Relaxed structures from a DFT study of CH3N(C)CH2CHCH2 adsorbed on Ni(111)

They can include metastable forms and reference structures, such as a clean host or a free molecule. Learned potentials proposed many of the starting structures, and made any amorphous part.

A slab (C5H8NNi64, net moment 37.4 μB), relaxed in rev-vdW-DF2 with the first 32 atoms held:
78
Lattice="9.8909 0 0 -4.9455 8.5658 0 0 0 22.5" pbc="T T F"
Ni 0 0 6
Ni 2.473 0 6
Ni 4.946 0 6
Ni 7.418 0 6
Ni -1.236 2.141 6
Ni 1.236 2.141 6
Ni 3.709 2.141 6
Ni 6.182 2.141 6
Ni -2.473 4.283 6
Ni 0 4.283 6
Ni 2.473 4.283 6
Ni 4.946 4.283 6
Ni -3.709 6.424 6
Ni -1.236 6.424 6
Ni 1.236 6.424 6
Ni 3.709 6.424 6
Ni 0 1.428 8.019
Ni 2.473 1.428 8.019
Ni 4.946 1.428 8.019
Ni 7.418 1.428 8.019
Ni -1.236 3.569 8.019
Ni 1.236 3.569 8.019
Ni 3.709 3.569 8.019
Ni 6.182 3.569 8.019
Ni -2.473 5.71 8.019
Ni 0 5.71 8.019
Ni 2.473 5.71 8.019
Ni 4.946 5.71 8.019
Ni -3.709 7.852 8.019
Ni -1.236 7.852 8.019
Ni 1.236 7.852 8.019
Ni 3.709 7.852 8.019
Ni 1.23 0.697 10.046
Ni 3.72 0.713 10.026
Ni 8.66 0.709 10.04
Ni 0.005 2.85 10.027
Ni 2.483 2.854 10.029
Ni 4.954 2.852 10.025
Ni 7.42 2.865 10.047
Ni -1.24 4.99 10.043
Ni 1.24 4.989 10.024
Ni 6.185 4.993 10.003
Ni -2.462 7.136 10.011
Ni 0.008 7.136 10.02
Ni 2.486 7.133 10.043
Ni 4.934 7.128 10.045
Ni 6.206 0.704 10.05
Ni 3.71 5.016 10.056
Ni 2.497 0.008 12.022
Ni 1.241 2.138 12.03
Ni 3.711 2.129 12.029
Ni 6.185 2.111 12.028
Ni -1.228 2.168 12.021
Ni 4.927 4.248 12.048
Ni -0.002 4.272 12.034
Ni 2.457 4.254 12.025
Ni -1.201 6.436 12.018
Ni 1.211 6.405 11.998
Ni -3.664 6.455 12.006
Ni 0.003 8.561 12.029
Ni 0.022 0.007 12.068
Ni 7.427 0.002 12.077
Ni -2.468 4.286 12.158
Ni 3.688 6.388 12.193
C 6.097 5.03 13.228
C 3.739 7.721 13.8
H 2.875 8.392 14.028
H 4.697 8.19 14.112
C 3.531 6.331 14.156
H 2.497 6.08 14.429
N 5.877 5.411 14.498
H -1.975 5.465 14.924
C 4.495 5.502 14.99
H 4.082 4.48 15.085
C -2.927 5.468 15.469
H 4.551 5.937 16.005
H 6.932 4.595 16.143
H -3.008 6.389 16.067

A slab (C5H8NNi64, net moment 37.8 μB), relaxed in rev-vdW-DF2 with the first 32 atoms held:
78
Lattice="9.8909 0 0 -4.9455 8.5658 0 0 0 22.5" pbc="T T F"
Ni 0 0 6
Ni 2.473 0 6
Ni 4.946 0 6
Ni 7.418 0 6
Ni -1.236 2.141 6
Ni 1.236 2.141 6
Ni 3.709 2.141 6
Ni 6.182 2.141 6
Ni -2.473 4.283 6
Ni 0 4.283 6
Ni 2.473 4.283 6
Ni 4.946 4.283 6
Ni -3.709 6.424 6
Ni -1.236 6.424 6
Ni 1.236 6.424 6
Ni 3.709 6.424 6
Ni 0 1.428 8.019
Ni 2.473 1.428 8.019
Ni 4.946 1.428 8.019
Ni 7.418 1.428 8.019
Ni -1.236 3.569 8.019
Ni 1.236 3.569 8.019
Ni 3.709 3.569 8.019
Ni 6.182 3.569 8.019
Ni -2.473 5.71 8.019
Ni 0 5.71 8.019
Ni 2.473 5.71 8.019
Ni 4.946 5.71 8.019
Ni -3.709 7.852 8.019
Ni -1.236 7.852 8.019
Ni 1.236 7.852 8.019
Ni 3.709 7.852 8.019
Ni 1.249 0.71 10.024
Ni 3.71 0.722 10.041
Ni 6.183 0.706 10.024
Ni 8.661 0.708 10.027
Ni 0.007 2.851 10.011
Ni 4.947 2.855 10.037
Ni 7.427 2.856 10.027
Ni -1.234 4.999 10.021
Ni 1.264 4.986 10.046
Ni 3.711 4.992 10.043
Ni -2.455 7.128 10.049
Ni 0.003 7.13 10.033
Ni 2.471 7.133 10.019
Ni 4.957 7.135 10.022
Ni 2.478 2.874 10.057
Ni 6.174 4.99 10.05
Ni 0.011 0.003 12.03
Ni 4.95 0.027 12.025
Ni 7.425 0.003 12.018
Ni -1.228 2.136 12.021
Ni 1.221 2.122 12.004
Ni 3.707 2.12 12.047
Ni 6.209 2.123 12.018
Ni 0 4.255 12.022
Ni 7.404 4.263 12.025
Ni -3.696 6.431 12.031
Ni 3.729 6.469 11.987
Ni -2.471 8.557 12.033
Ni 4.968 4.273 12.071
Ni 1.243 6.435 12.079
Ni 2.504 4.301 12.221
Ni -1.237 6.423 12.158
C 0.024 5.652 13.266
C 3.604 3.794 13.908
H 4.66 4.12 14.048
C 2.604 4.793 14.155
H 3.437 2.771 14.279
H 2.976 5.818 14.299
N 0.247 5.421 14.574
H 1.022 3.464 14.82
C 1.349 4.516 14.948
H -1.512 6.374 15.163
C -0.824 5.61 15.545
H -1.385 4.669 15.692
H 1.552 4.683 16.022
H -0.402 5.934 16.508

A slab (C5H8NNi64, net moment 37.8 μB), relaxed in rev-vdW-DF2 with the first 32 atoms held:
78
Lattice="9.8909 0 0 -4.9455 8.5658 0 0 0 22.5" pbc="T T F"
Ni 0 0 6
Ni 2.473 0 6
Ni 4.946 0 6
Ni 7.418 0 6
Ni -1.236 2.141 6
Ni 1.236 2.141 6
Ni 3.709 2.141 6
Ni 6.182 2.141 6
Ni -2.473 4.283 6
Ni 0 4.283 6
Ni 2.473 4.283 6
Ni 4.946 4.283 6
Ni -3.709 6.424 6
Ni -1.236 6.424 6
Ni 1.236 6.424 6
Ni 3.709 6.424 6
Ni 0 1.428 8.019
Ni 2.473 1.428 8.019
Ni 4.946 1.428 8.019
Ni 7.418 1.428 8.019
Ni -1.236 3.569 8.019
Ni 1.236 3.569 8.019
Ni 3.709 3.569 8.019
Ni 6.182 3.569 8.019
Ni -2.473 5.71 8.019
Ni 0 5.71 8.019
Ni 2.473 5.71 8.019
Ni 4.946 5.71 8.019
Ni -3.709 7.852 8.019
Ni -1.236 7.852 8.019
Ni 1.236 7.852 8.019
Ni 3.709 7.852 8.019
Ni 1.242 0.709 10.004
Ni 3.707 0.707 10.043
Ni 6.186 0.717 10.036
Ni 2.481 2.848 10.018
Ni 4.961 2.845 10.036
Ni 7.433 2.847 10.049
Ni -1.232 4.995 10.031
Ni 1.242 4.984 10.024
Ni 3.719 4.991 10.022
Ni 6.197 4.992 10.033
Ni -2.466 7.144 10.044
Ni 0.008 7.136 10.03
Ni 2.483 7.135 10.021
Ni 4.956 7.141 10.032
Ni 8.663 0.726 10.052
Ni -0.023 2.84 10.053
Ni 1.256 2.167 12.014
Ni 3.743 2.15 12.02
Ni -2.45 4.289 12.04
Ni 0.027 4.3 12.014
Ni 2.487 4.284 12.022
Ni 4.942 4.292 12.018
Ni -1.218 6.425 12.034
Ni 1.246 6.411 12.03
Ni 3.719 6.41 12.022
Ni 6.199 6.391 12.024
Ni 2.468 8.512 11.998
Ni 0.007 8.552 12.03
Ni 6.183 2.146 12.062
Ni -4.935 8.548 12.071
Ni -2.447 8.555 12.146
Ni 8.632 2.116 12.245
C 1.239 0.764 13.25
C 7.573 2.627 13.961
H 6.517 2.311 14.094
C 8.57 1.626 14.187
H 8.199 0.6 14.328
H 7.751 3.653 14.313
N 1.038 0.987 14.562
H 0.276 2.948 14.822
C -0.052 1.898 14.955
H 2.799 0.018 15.12
C 2.12 0.782 15.519
H 2.688 1.719 15.669
H -0.236 1.732 16.034
H 1.706 0.451 16.482

A slab (C5H8NNi64, net moment 37.2 μB), relaxed in rev-vdW-DF2 with the first 32 atoms held:
78
Lattice="9.8909 0 0 -4.9455 8.5658 0 0 0 22.5" pbc="T T F"
Ni 0 0 6
Ni 2.473 0 6
Ni 4.946 0 6
Ni 7.418 0 6
Ni -1.236 2.141 6
Ni 1.236 2.141 6
Ni 3.709 2.141 6
Ni 6.182 2.141 6
Ni -2.473 4.283 6
Ni 0 4.283 6
Ni 2.473 4.283 6
Ni 4.946 4.283 6
Ni -3.709 6.424 6
Ni -1.236 6.424 6
Ni 1.236 6.424 6
Ni 3.709 6.424 6
Ni 0 1.428 8.019
Ni 2.473 1.428 8.019
Ni 4.946 1.428 8.019
Ni 7.418 1.428 8.019
Ni -1.236 3.569 8.019
Ni 1.236 3.569 8.019
Ni 3.709 3.569 8.019
Ni 6.182 3.569 8.019
Ni -2.473 5.71 8.019
Ni 0 5.71 8.019
Ni 2.473 5.71 8.019
Ni 4.946 5.71 8.019
Ni -3.709 7.852 8.019
Ni -1.236 7.852 8.019
Ni 1.236 7.852 8.019
Ni 3.709 7.852 8.019
Ni 1.247 0.71 10.026
Ni 3.728 0.705 10.045
Ni 6.176 0.708 10.049
Ni 8.662 0.707 10.019
Ni 4.961 2.846 10.042
Ni 0.002 2.852 10.026
Ni 2.483 2.853 10.024
Ni -1.23 4.995 10.031
Ni 1.242 4.996 10.022
Ni 3.714 5 10.044
Ni 6.187 4.99 10.028
Ni -2.469 7.134 10.03
Ni 2.477 7.136 10.002
Ni 4.944 7.13 10.043
Ni 0.001 7.159 10.05
Ni 7.407 2.837 10.053
Ni 0.041 0.007 12.02
Ni 7.451 0.011 12.031
Ni -1.219 2.144 12.015
Ni 1.238 2.138 12.027
Ni 3.69 2.15 12.003
Ni -0.002 4.273 12.026
Ni 2.472 4.253 12.024
Ni 4.954 4.286 12.024
Ni 7.42 4.277 12.028
Ni -3.702 6.414 12.034
Ni -1.241 6.416 12.028
Ni 1.214 6.396 12.031
Ni -2.468 8.555 12.023
Ni 3.726 6.413 12.139
Ni 4.939 0.007 12.234
Ni 6.172 2.114 12.169
C 2.42 7.125 13.234
C 5.88 1.505 14.075
C 5.13 0.259 14.2
H 6.92 1.471 14.434
H 5.343 2.414 14.387
H 4.078 0.381 14.5
N 2.184 7.338 14.536
H 0.179 6.768 14.894
C 0.814 7.67 14.965
H 4.131 6.818 15.069
C 3.151 6.934 15.549
H 2.859 5.97 16.003
H 0.884 7.954 16.032
H 3.209 7.7 16.337

A slab (C5H8NNi64, net moment 37.4 μB), relaxed in rev-vdW-DF2 with the first 32 atoms held:
78
Lattice="9.8909 0 0 -4.9455 8.5658 0 0 0 22.5" pbc="T T F"
Ni 0 0 6
Ni 2.473 0 6
Ni 4.946 0 6
Ni 7.418 0 6
Ni -1.236 2.141 6
Ni 1.236 2.141 6
Ni 3.709 2.141 6
Ni 6.182 2.141 6
Ni -2.473 4.283 6
Ni 0 4.283 6
Ni 2.473 4.283 6
Ni 4.946 4.283 6
Ni -3.709 6.424 6
Ni -1.236 6.424 6
Ni 1.236 6.424 6
Ni 3.709 6.424 6
Ni 0 1.428 8.019
Ni 2.473 1.428 8.019
Ni 4.946 1.428 8.019
Ni 7.418 1.428 8.019
Ni -1.236 3.569 8.019
Ni 1.236 3.569 8.019
Ni 3.709 3.569 8.019
Ni 6.182 3.569 8.019
Ni -2.473 5.71 8.019
Ni 0 5.71 8.019
Ni 2.473 5.71 8.019
Ni 4.946 5.71 8.019
Ni -3.709 7.852 8.019
Ni -1.236 7.852 8.019
Ni 1.236 7.852 8.019
Ni 3.709 7.852 8.019
Ni 1.245 0.711 10.031
Ni 3.72 0.709 10.048
Ni 6.183 0.707 10.023
Ni 8.664 0.708 10.018
Ni 4.947 2.85 10.023
Ni 7.424 2.848 10.03
Ni 0.01 2.851 10.024
Ni -1.225 4.997 10.027
Ni 1.254 4.987 10.033
Ni 3.708 5.001 10.049
Ni 6.187 4.996 10.025
Ni -2.475 7.141 10.029
Ni 0.005 7.137 10.027
Ni 2.486 7.123 10.032
Ni 2.483 2.869 10.052
Ni 4.93 7.124 10.06
Ni 0.007 0.002 12.024
Ni 2.475 0.001 12.035
Ni 7.447 0.01 12.037
Ni -1.226 2.137 12.019
Ni 1.241 2.142 12.026
Ni 3.716 2.134 12.023
Ni 6.19 2.164 12.024
Ni -2.462 4.277 12.028
Ni -0.005 4.271 12.011
Ni 4.974 4.269 11.999
Ni -3.701 6.424 12.029
Ni -1.27 6.409 12.022
Ni 1.207 6.412 12.044
Ni 4.938 0 12.144
Ni 2.488 4.309 12.161
Ni 3.726 6.408 12.237
C 1.297 7.872 13.251
C 2.784 4.917 14.07
C 3.538 6.16 14.203
H 3.318 4.005 14.377
H 1.745 4.952 14.428
H 4.589 6.033 14.504
N 1.534 7.635 14.547
H 3.537 8.219 14.892
C 2.908 7.314 14.971
H -0.44 8.043 15.074
C 0.534 7.927 15.566
H 2.848 7.033 16.039
H 5.727 0.297 16.099
H 0.488 7.102 16.293
